Relaxed structures from a DFT study of SiH3(NMe2) adsorbed on bare RuAl(110)

They can include metastable forms and reference structures, such as a clean host or a free molecule. Learned potentials proposed many of the starting structures, and made any amorphous part.

A slab (Al32C2H9NRu32Si), relaxed in r2SCAN+rVV10 with the first 32 atoms held:
77
Lattice="11.9071 0 0 -5.9535 8.4196 0 0 0 27" pbc="T T F"
Al 1.488 0 5
Al 4.465 0 5
Al 7.442 0 5
Al 10.419 0 5
Ru 0 2.105 5
Ru 2.977 2.105 5
Ru 5.954 2.105 5
Ru 8.93 2.105 5
Al -1.488 4.21 5
Al 1.488 4.21 5
Al 4.465 4.21 5
Al 7.442 4.21 5
Ru -2.977 6.315 5
Ru 0 6.315 5
Ru 2.977 6.315 5
Ru 5.954 6.315 5
Ru 0 0 7.105
Ru 2.977 0 7.105
Ru 5.954 0 7.105
Ru 8.93 0 7.105
Al -1.488 2.105 7.105
Al 1.488 2.105 7.105
Al 4.465 2.105 7.105
Al 7.442 2.105 7.105
Ru -2.977 4.21 7.105
Ru 0 4.21 7.105
Ru 2.977 4.21 7.105
Ru 5.954 4.21 7.105
Al -4.465 6.315 7.105
Al -1.488 6.315 7.105
Al 1.488 6.315 7.105
Al 4.465 6.315 7.105
Al 1.486 0.008 9.185
Al 4.468 0 9.182
Al 10.422 0.003 9.183
Ru -0.003 2.115 9.185
Ru 2.98 2.113 9.195
Ru 5.956 2.111 9.202
Ru 8.929 2.095 9.189
Al -1.51 4.207 9.194
Al 1.509 4.208 9.221
Al 4.454 4.211 9.232
Al 7.464 4.211 9.193
Ru -2.976 6.322 9.183
Ru -0.005 6.302 9.181
Ru 2.978 6.309 9.192
Ru 5.958 6.314 9.196
Al 1.482 8.412 9.185
Al 4.474 6.309 11.246
Ru -0.004 0.01 11.28
Ru 2.977 0.005 11.271
Al 1.482 2.12 11.261
Al 4.464 2.096 11.262
Al 7.44 2.058 11.277
Al 10.409 2.113 11.287
Ru -0.034 4.215 11.262
Ru 8.897 4.204 11.347
Al -4.457 6.335 11.273
Al -1.511 6.298 11.284
Al 1.478 6.306 11.259
Ru -0.013 8.389 11.274
Ru 2.985 8.412 11.269
Ru 5.958 4.198 11.414
Ru 2.956 4.218 11.498
H 7.404 3.828 12.358
Si 4.768 3.945 13.467
N 2.993 4.329 13.697
H 3.353 6.41 13.905
H 2.427 2.315 14.027
H 4.834 2.611 14.147
H 1.12 3.503 14.208
H 1.674 5.911 14.172
C 2.72 5.63 14.33
C 2.183 3.312 14.391
H 5.398 4.923 14.415
H 2.913 5.569 15.407
H 2.375 3.351 15.47

A slab (Al32C2H9NRu32Si), relaxed in r2SCAN+rVV10 with the first 32 atoms held:
77
Lattice="11.9071 0 0 -5.9535 8.4196 0 0 0 27" pbc="T T F"
Al 1.488 0 5
Al 4.465 0 5
Al 7.442 0 5
Al 10.419 0 5
Ru 0 2.105 5
Ru 2.977 2.105 5
Ru 5.954 2.105 5
Ru 8.93 2.105 5
Al -1.488 4.21 5
Al 1.488 4.21 5
Al 4.465 4.21 5
Al 7.442 4.21 5
Ru -2.977 6.315 5
Ru 0 6.315 5
Ru 2.977 6.315 5
Ru 5.954 6.315 5
Ru 0 0 7.105
Ru 2.977 0 7.105
Ru 5.954 0 7.105
Ru 8.93 0 7.105
Al -1.488 2.105 7.105
Al 1.488 2.105 7.105
Al 4.465 2.105 7.105
Al 7.442 2.105 7.105
Ru -2.977 4.21 7.105
Ru 0 4.21 7.105
Ru 2.977 4.21 7.105
Ru 5.954 4.21 7.105
Al -4.465 6.315 7.105
Al -1.488 6.315 7.105
Al 1.488 6.315 7.105
Al 4.465 6.315 7.105
Al 1.503 0.001 9.194
Al 4.45 0.002 9.191
Ru 0.003 2.095 9.187
Ru 2.977 2.113 9.191
Ru 5.951 2.095 9.19
Ru 8.929 2.101 9.19
Al -1.482 4.209 9.186
Al 1.479 4.212 9.185
Al 4.474 4.212 9.185
Al 7.436 4.209 9.186
Ru -2.977 6.311 9.19
Ru -0.005 6.325 9.189
Ru 2.977 6.316 9.194
Ru 5.959 6.326 9.189
Al 1.515 8.417 9.221
Al 4.438 8.418 9.224
Al 10.416 2.104 11.245
Ru 2.982 0.003 11.313
Ru 5.932 0.008 11.267
Al 1.49 2.106 11.285
Al 4.461 2.115 11.29
Al 7.447 2.099 11.256
Ru -2.973 4.21 11.276
Ru 0.001 4.212 11.293
Ru 2.971 4.211 11.272
Ru 5.958 4.209 11.287
Al -4.457 6.311 11.292
Al -1.493 6.314 11.287
Al 1.483 6.334 11.254
Al 4.469 6.317 11.253
Ru -5.933 8.414 11.27
Ru 2.987 8.412 11.498
N 9.056 0.073 13.805
H 5.219 8.293 13.859
H 10.572 1.535 14.025
H 8.234 2.009 14.048
H 3.822 5.911 14.034
H 7.046 0.694 14.081
H 1.413 6.435 14.11
C 10.391 0.496 14.306
C 8.047 0.99 14.398
Si 2.779 6.862 14.476
H 10.44 0.417 15.401
H 8.108 0.978 15.495
H 2.862 7.022 15.958

A slab (Al32C2H9NRu32Si), relaxed in r2SCAN+rVV10 with the first 32 atoms held:
77
Lattice="11.9071 0 0 -5.9535 8.4196 0 0 0 27" pbc="T T F"
Al 1.488 0 5
Al 4.465 0 5
Al 7.442 0 5
Al 10.419 0 5
Ru 0 2.105 5
Ru 2.977 2.105 5
Ru 5.954 2.105 5
Ru 8.93 2.105 5
Al -1.488 4.21 5
Al 1.488 4.21 5
Al 4.465 4.21 5
Al 7.442 4.21 5
Ru -2.977 6.315 5
Ru 0 6.315 5
Ru 2.977 6.315 5
Ru 5.954 6.315 5
Ru 0 0 7.105
Ru 2.977 0 7.105
Ru 5.954 0 7.105
Ru 8.93 0 7.105
Al -1.488 2.105 7.105
Al 1.488 2.105 7.105
Al 4.465 2.105 7.105
Al 7.442 2.105 7.105
Ru -2.977 4.21 7.105
Ru 0 4.21 7.105
Ru 2.977 4.21 7.105
Ru 5.954 4.21 7.105
Al -4.465 6.315 7.105
Al -1.488 6.315 7.105
Al 1.488 6.315 7.105
Al 4.465 6.315 7.105
Al 4.464 0.003 9.209
Al 10.419 0.004 9.202
Ru -0.001 2.099 9.196
Ru 2.975 2.105 9.185
Ru 5.957 2.103 9.185
Ru 8.931 2.099 9.195
Al -1.488 4.213 9.182
Al 1.483 4.216 9.178
Al 4.466 4.2 9.178
Al 7.447 4.215 9.177
Ru -2.973 6.318 9.186
Ru -0.005 6.318 9.187
Ru 3.002 6.317 9.231
Ru 5.929 6.318 9.231
Al -4.457 8.417 9.185
Al 1.482 8.416 9.185
Ru 2.961 0.002 11.282
Al -1.49 2.128 11.275
Al 1.473 2.113 11.293
Al 4.468 2.063 11.288
Al 7.459 2.112 11.296
Ru -2.972 4.237 11.269
Ru -0.005 4.237 11.273
Ru 2.972 4.155 11.255
Ru 5.961 4.156 11.254
Al -1.49 6.346 11.299
Al 1.5 6.317 11.262
Al 7.43 6.319 11.264
Ru 0.017 8.418 11.279
Ru 0.024 0.036 11.405
Ru 8.906 0.033 11.409
Al 4.467 6.248 11.464
H -5.496 8.303 12.985
H 2.513 8.326 12.988
Si 4.466 8.21 13.19
N 4.467 6.419 13.614
H 2.365 6.292 13.886
H 6.569 6.293 13.882
H 3.262 4.8 14.231
H 5.672 4.802 14.234
C 3.282 5.893 14.315
C 5.653 5.895 14.314
H 10.423 0.506 14.498
H 3.313 6.161 15.377
H 5.624 6.168 15.376

A slab (Al32C2H9NRu32Si), relaxed in r2SCAN+rVV10 with the first 32 atoms held:
77
Lattice="11.9071 0 0 -5.9535 8.4196 0 0 0 27" pbc="T T F"
Al 1.488 0 5
Al 4.465 0 5
Al 7.442 0 5
Al 10.419 0 5
Ru 0 2.105 5
Ru 2.977 2.105 5
Ru 5.954 2.105 5
Ru 8.93 2.105 5
Al -1.488 4.21 5
Al 1.488 4.21 5
Al 4.465 4.21 5
Al 7.442 4.21 5
Ru -2.977 6.315 5
Ru 0 6.315 5
Ru 2.977 6.315 5
Ru 5.954 6.315 5
Ru 0 0 7.105
Ru 2.977 0 7.105
Ru 5.954 0 7.105
Ru 8.93 0 7.105
Al -1.488 2.105 7.105
Al 1.488 2.105 7.105
Al 4.465 2.105 7.105
Al 7.442 2.105 7.105
Ru -2.977 4.21 7.105
Ru 0 4.21 7.105
Ru 2.977 4.21 7.105
Ru 5.954 4.21 7.105
Al -4.465 6.315 7.105
Al -1.488 6.315 7.105
Al 1.488 6.315 7.105
Al 4.465 6.315 7.105
Al 10.416 0.011 9.18
Ru 0.001 2.101 9.187
Ru 2.98 2.101 9.195
Ru 5.951 2.099 9.194
Ru 8.929 2.104 9.187
Al -1.487 4.205 9.194
Al 1.464 4.215 9.17
Al 4.467 4.201 9.21
Al 7.464 4.216 9.171
Ru -2.973 6.317 9.182
Ru -0.004 6.317 9.182
Ru 3.004 6.313 9.234
Ru 5.926 6.315 9.233
Al -4.463 8.412 9.182
Al -1.488 8.413 9.184
Al 1.489 8.412 9.181
Al -4.459 6.333 11.25
Al 1.481 6.331 11.249
Ru -0.008 0.038 11.261
Ru 8.933 0.037 11.263
Al -1.491 2.137 11.29
Al 1.492 2.073 11.281
Al 4.467 2.096 11.283
Al 7.438 2.076 11.282
Ru 0.012 4.21 11.332
Ru 8.919 4.213 11.327
Al -1.486 6.287 11.286
Ru -2.962 8.405 11.277
Ru -0.013 8.407 11.273
Ru 2.945 4.179 11.372
Ru 5.983 4.184 11.377
Al 4.461 6.359 11.499
H 1.525 3.935 12.379
H 7.405 3.914 12.374
Si 4.463 4.359 13.158
N 4.455 6.156 13.613
H 2.358 6.181 13.895
H 6.552 6.245 13.895
H 3.178 7.719 14.248
C 3.255 6.628 14.325
C 5.641 6.652 14.333
H 5.68 7.746 14.278
H 4.452 3.661 14.485
H 3.305 6.353 15.385
H 5.6 6.355 15.387

A slab (Al32C2H9NRu32Si), relaxed in r2SCAN+rVV10 with the first 32 atoms held:
77
Lattice="11.9071 0 0 -5.9535 8.4196 0 0 0 27" pbc="T T F"
Al 1.488 0 5
Al 4.465 0 5
Al 7.442 0 5
Al 10.419 0 5
Ru 0 2.105 5
Ru 2.977 2.105 5
Ru 5.954 2.105 5
Ru 8.93 2.105 5
Al -1.488 4.21 5
Al 1.488 4.21 5
Al 4.465 4.21 5
Al 7.442 4.21 5
Ru -2.977 6.315 5
Ru 0 6.315 5
Ru 2.977 6.315 5
Ru 5.954 6.315 5
Ru 0 0 7.105
Ru 2.977 0 7.105
Ru 5.954 0 7.105
Ru 8.93 0 7.105
Al -1.488 2.105 7.105
Al 1.488 2.105 7.105
Al 4.465 2.105 7.105
Al 7.442 2.105 7.105
Ru -2.977 4.21 7.105
Ru 0 4.21 7.105
Ru 2.977 4.21 7.105
Ru 5.954 4.21 7.105
Al -4.465 6.315 7.105
Al -1.488 6.315 7.105
Al 1.488 6.315 7.105
Al 4.465 6.315 7.105
Al 7.441 0.005 9.183
Al 10.412 0.012 9.178
Ru 0.027 2.106 9.235
Ru 2.954 2.104 9.232
Ru 5.955 2.101 9.186
Ru 8.924 2.111 9.187
Al -1.492 4.204 9.188
Al 1.498 4.212 9.213
Al 4.486 4.207 9.171
Al 7.428 4.212 9.199
Ru -2.976 6.308 9.185
Ru 0.003 6.308 9.195
Ru 2.975 6.319 9.19
Ru 5.95 6.322 9.182
Al -4.461 8.41 9.18
Al -1.487 8.417 9.179
Ru 5.963 0.003 11.271
Ru 8.923 0.033 11.275
Al -1.489 2.134 11.268
Al 4.461 2.061 11.252
Al 7.423 2.133 11.296
Ru 5.897 4.209 11.336
Ru 8.901 4.215 11.267
Al -1.48 6.303 11.299
Al 1.501 6.33 11.275
Al 4.452 6.348 11.275
Al 7.418 6.276 11.284
Ru -2.976 8.352 11.26
Ru 5.946 8.385 11.254
Ru -0.013 4.246 11.402
Ru 3.011 4.235 11.387
Al 1.503 2.041 11.476
H 4.398 3.86 12.39
H -0.345 4.157 13.025
Si 1.516 4.007 13.182
N 1.501 2.215 13.614
H -0.597 2.054 13.881
H 3.601 2.178 13.896
H 2.775 0.633 14.2
H 0.327 0.59 14.272
C 0.326 1.684 14.326
C 2.702 1.722 14.309
H 1.584 4.709 14.5
H 0.347 1.983 15.38
H 2.654 1.963 15.377

A slab (Al32C2H9NRu32Si), relaxed in rev-vdW-DF2 with the first 32 atoms held:
77
Lattice="11.9714 0 0 -5.9857 8.465 0 0 0 27.1458" pbc="T T F"
Al 1.496 0 5.027
Al 4.489 0 5.027
Al 7.482 0 5.027
Al 10.475 0 5.027
Ru 0 2.116 5.027
Ru 2.993 2.116 5.027
Ru 5.986 2.116 5.027
Ru 8.978 2.116 5.027
Al -1.496 4.233 5.027
Al 1.496 4.233 5.027
Al 4.489 4.233 5.027
Al 7.482 4.233 5.027
Ru -2.993 6.349 5.027
Ru 0 6.349 5.027
Ru 2.993 6.349 5.027
Ru 5.986 6.349 5.027
Ru 0 0 7.143
Ru 2.993 0 7.143
Ru 5.986 0 7.143
Ru 8.978 0 7.143
Al -1.496 2.116 7.143
Al 1.496 2.116 7.143
Al 4.489 2.116 7.143
Al 7.482 2.116 7.143
Ru -2.993 4.233 7.143
Ru 0 4.233 7.143
Ru 2.993 4.233 7.143
Ru 5.986 4.233 7.143
Al -4.489 6.349 7.143
Al -1.496 6.349 7.143
Al 1.496 6.349 7.143
Al 4.489 6.349 7.143
Al 1.51 0.001 9.231
Al 4.476 0.001 9.232
Ru 0.003 2.106 9.236
Ru 2.993 2.122 9.239
Ru 5.982 2.106 9.237
Ru 8.979 2.112 9.237
Al -1.49 4.232 9.229
Al 1.486 4.235 9.226
Al 4.499 4.235 9.226
Al 7.476 4.232 9.23
Ru -2.993 6.346 9.24
Ru 2.993 6.35 9.245
Ru -0.004 6.36 9.238
Ru 5.99 6.361 9.24
Al 1.527 8.463 9.27
Al 4.459 8.464 9.269
Ru 0.028 0.003 11.311
Ru 2.99 0.003 11.349
Ru 5.96 0 11.311
Al 7.485 2.118 11.326
Al 10.473 2.112 11.325
Ru -2.989 4.233 11.318
Ru -0.001 4.234 11.335
Ru 2.992 4.232 11.307
Ru 5.984 4.234 11.329
Al 1.492 6.36 11.336
Al 4.494 6.362 11.341
Al 1.498 2.124 11.369
Al 4.487 2.123 11.37
Al -4.484 6.343 11.374
Al -1.502 6.346 11.373
Ru 2.989 8.461 11.547
N 8.938 0.105 13.864
H 6.809 0.204 13.988
H 11.037 0.435 14.062
H 7.643 1.78 14.093
H 10.036 1.914 14.097
H 1.847 6.121 14.11
H 4.326 6.264 14.122
C 7.69 0.723 14.398
C 10.092 0.864 14.427
Si 3.044 6.896 14.532
H 7.671 0.678 15.505
H 10.073 0.843 15.534
H 3.026 7.066 16.025

A slab (Al32C2H9NRu32Si), relaxed in vdW-DF2 with the first 32 atoms held:
77
Lattice="12.2309 0 0 -6.1155 8.6486 0 0 0 27.7344" pbc="T T F"
Al 1.528 0 5.136
Al 4.586 0 5.136
Al 7.644 0 5.136
Al 10.702 0 5.136
Ru 0 2.162 5.136
Ru 3.058 2.162 5.136
Ru 6.116 2.162 5.136
Ru 9.173 2.162 5.136
Al -1.529 4.324 5.136
Al 1.529 4.324 5.136
Al 4.586 4.324 5.136
Al 7.644 4.324 5.136
Ru -3.058 6.487 5.136
Ru 0 6.487 5.136
Ru 3.058 6.487 5.136
Ru 6.116 6.487 5.136
Ru 0 0 7.298
Ru 3.058 0 7.298
Ru 6.116 0 7.298
Ru 9.173 0 7.298
Al -1.528 2.162 7.298
Al 1.529 2.162 7.298
Al 4.586 2.162 7.298
Al 7.644 2.162 7.298
Ru -3.058 4.324 7.298
Ru 0 4.324 7.298
Ru 3.058 4.324 7.298
Ru 6.116 4.324 7.298
Al -4.586 6.487 7.298
Al -1.528 6.487 7.298
Al 1.529 6.487 7.298
Al 4.586 6.487 7.298
Al 1.544 0.001 9.429
Al 4.574 0.001 9.429
Ru 0.003 2.151 9.432
Ru 3.058 2.167 9.436
Ru 6.113 2.151 9.433
Ru 9.173 2.156 9.437
Al -1.521 4.324 9.428
Al 1.519 4.326 9.425
Al 4.597 4.326 9.427
Al 7.638 4.324 9.429
Ru -3.057 6.483 9.437
Ru -0.003 6.497 9.434
Ru 3.058 6.491 9.442
Ru 6.119 6.498 9.435
Al 1.562 8.647 9.472
Al 4.553 8.647 9.472
Ru 3.061 0.001 11.597
Ru 6.091 0.004 11.561
Al -1.529 2.163 11.563
Al 1.532 2.166 11.609
Al 4.583 2.171 11.613
Al 7.646 2.16 11.569
Ru -3.055 4.325 11.568
Ru 0.003 4.325 11.586
Ru 3.053 4.324 11.56
Ru 6.117 4.324 11.58
Al -4.581 6.48 11.615
Al -1.532 6.482 11.612
Al 1.524 6.501 11.573
Al 4.592 6.489 11.578
Ru -6.089 8.646 11.558
Ru 3.066 8.644 11.792
N 9.243 0.107 14.395
H 11.382 0.087 14.47
H 10.659 1.703 14.5
H 8.262 2.001 14.505
H 7.171 0.607 14.574
H 4.045 6.252 14.645
H 1.616 6.565 14.676
C 10.556 0.68 14.864
C 8.136 0.993 14.905
Si 2.925 7.102 15.089
H 10.61 0.698 15.962
H 8.15 1.052 16.002
H 2.962 7.236 16.571

A slab (Al32C2H9NRu32Si), relaxed in rev-vdW-DF2 with the first 32 atoms held:
77
Lattice="11.9714 0 0 -5.9857 8.465 0 0 0 27.1458" pbc="T T F"
Al 1.496 0 5.027
Al 4.489 0 5.027
Al 7.482 0 5.027
Al 10.475 0 5.027
Ru 0 2.116 5.027
Ru 2.993 2.116 5.027
Ru 5.986 2.116 5.027
Ru 8.978 2.116 5.027
Al -1.496 4.233 5.027
Al 1.496 4.233 5.027
Al 4.489 4.233 5.027
Al 7.482 4.233 5.027
Ru -2.993 6.349 5.027
Ru 0 6.349 5.027
Ru 2.993 6.349 5.027
Ru 5.986 6.349 5.027
Ru 0 0 7.143
Ru 2.993 0 7.143
Ru 5.986 0 7.143
Ru 8.978 0 7.143
Al -1.496 2.116 7.143
Al 1.496 2.116 7.143
Al 4.489 2.116 7.143
Al 7.482 2.116 7.143
Ru -2.993 4.233 7.143
Ru 0 4.233 7.143
Ru 2.993 4.233 7.143
Ru 5.986 4.233 7.143
Al -4.489 6.349 7.143
Al -1.496 6.349 7.143
Al 1.496 6.349 7.143
Al 4.489 6.349 7.143
Al 10.473 0.012 9.217
Ru 0.001 2.117 9.23
Ru 2.996 2.116 9.236
Ru 5.983 2.116 9.236
Ru 8.977 2.12 9.229
Al -1.496 4.233 9.244
Al 1.481 4.237 9.222
Al 7.496 4.239 9.222
Ru -2.988 6.349 9.239
Ru -0.004 6.349 9.239
Al -4.485 8.461 9.221
Al -1.496 8.46 9.223
Al 1.494 8.462 9.221
Al 4.49 4.231 9.266
Ru 3.021 6.349 9.284
Ru 5.957 6.35 9.283
Ru -0.011 0.048 11.294
Ru 8.986 0.045 11.293
Al 4.491 2.098 11.348
Al -4.499 6.386 11.335
Al 1.504 6.382 11.338
Ru -2.975 8.448 11.315
Ru -0.015 8.451 11.313
Al 1.509 2.086 11.357
Al 7.472 2.089 11.358
Al -1.501 2.165 11.367
Ru 0.029 4.228 11.37
Ru 2.971 4.199 11.433
Ru 6.009 4.199 11.434
Ru 8.95 4.235 11.368
Al -1.492 6.314 11.392
Al 4.488 6.417 11.604
H 1.552 4.541 12.433
H 7.429 4.532 12.436
Si 4.49 4.368 13.238
N 4.493 6.165 13.726
H 2.385 6.236 13.995
H 6.603 6.236 13.989
H 3.252 7.739 14.43
H 5.736 7.736 14.435
C 3.298 6.636 14.454
C 5.691 6.634 14.453
H 4.481 3.65 14.566
H 3.331 6.305 15.508
H 5.661 6.296 15.505

A slab (Al32C2H9NRu32Si), relaxed in vdW-DF2 with the first 32 atoms held:
77
Lattice="12.2309 0 0 -6.1155 8.6486 0 0 0 27.7344" pbc="T T F"
Al 1.528 0 5.136
Al 4.586 0 5.136
Al 7.644 0 5.136
Al 10.702 0 5.136
Ru 0 2.162 5.136
Ru 3.058 2.162 5.136
Ru 6.116 2.162 5.136
Ru 9.173 2.162 5.136
Al -1.529 4.324 5.136
Al 1.529 4.324 5.136
Al 4.586 4.324 5.136
Al 7.644 4.324 5.136
Ru -3.058 6.487 5.136
Ru 0 6.487 5.136
Ru 3.058 6.487 5.136
Ru 6.116 6.487 5.136
Ru 0 0 7.298
Ru 3.058 0 7.298
Ru 6.116 0 7.298
Ru 9.173 0 7.298
Al -1.528 2.162 7.298
Al 1.529 2.162 7.298
Al 4.586 2.162 7.298
Al 7.644 2.162 7.298
Ru -3.058 4.324 7.298
Ru 0 4.324 7.298
Ru 3.058 4.324 7.298
Ru 6.116 4.324 7.298
Al -4.586 6.487 7.298
Al -1.528 6.487 7.298
Al 1.529 6.487 7.298
Al 4.586 6.487 7.298
Al 10.7 0.013 9.417
Ru 0.001 2.166 9.432
Ru 3.058 2.164 9.437
Ru 6.116 2.163 9.436
Ru 9.173 2.168 9.432
Al -1.528 4.319 9.443
Al 1.508 4.332 9.417
Al 7.663 4.332 9.417
Ru -3.054 6.484 9.425
Ru -0.002 6.484 9.426
Al -4.585 8.637 9.418
Al -1.529 8.643 9.422
Al 1.53 8.637 9.418
Al 4.589 4.31 9.478
Ru 3.093 6.475 9.482
Ru 6.082 6.477 9.481
Ru -0.009 0.034 11.543
Ru 9.18 0.029 11.545
Al 1.542 2.106 11.59
Al 4.589 2.129 11.573
Al 7.635 2.106 11.59
Al -1.533 2.196 11.621
Ru 0.024 4.327 11.628
Ru 9.15 4.333 11.624
Al -1.526 6.445 11.613
Al -4.591 6.513 11.563
Al 1.534 6.51 11.566
Ru -3.039 8.623 11.563
Ru -0.016 8.624 11.559
Ru 3.038 4.294 11.709
Ru 6.137 4.295 11.712
Al 4.587 6.564 11.913
H 1.558 3.868 12.667
H 7.615 3.858 12.666
Si 4.586 4.425 13.545
N 4.593 6.236 14.07
H 2.475 6.331 14.359
H 6.712 6.312 14.352
C 3.385 6.685 14.839
C 5.807 6.674 14.835
H 4.577 3.684 14.851
H 3.359 7.778 14.884
H 5.843 7.767 14.88
H 3.417 6.289 15.861
H 5.774 6.279 15.857
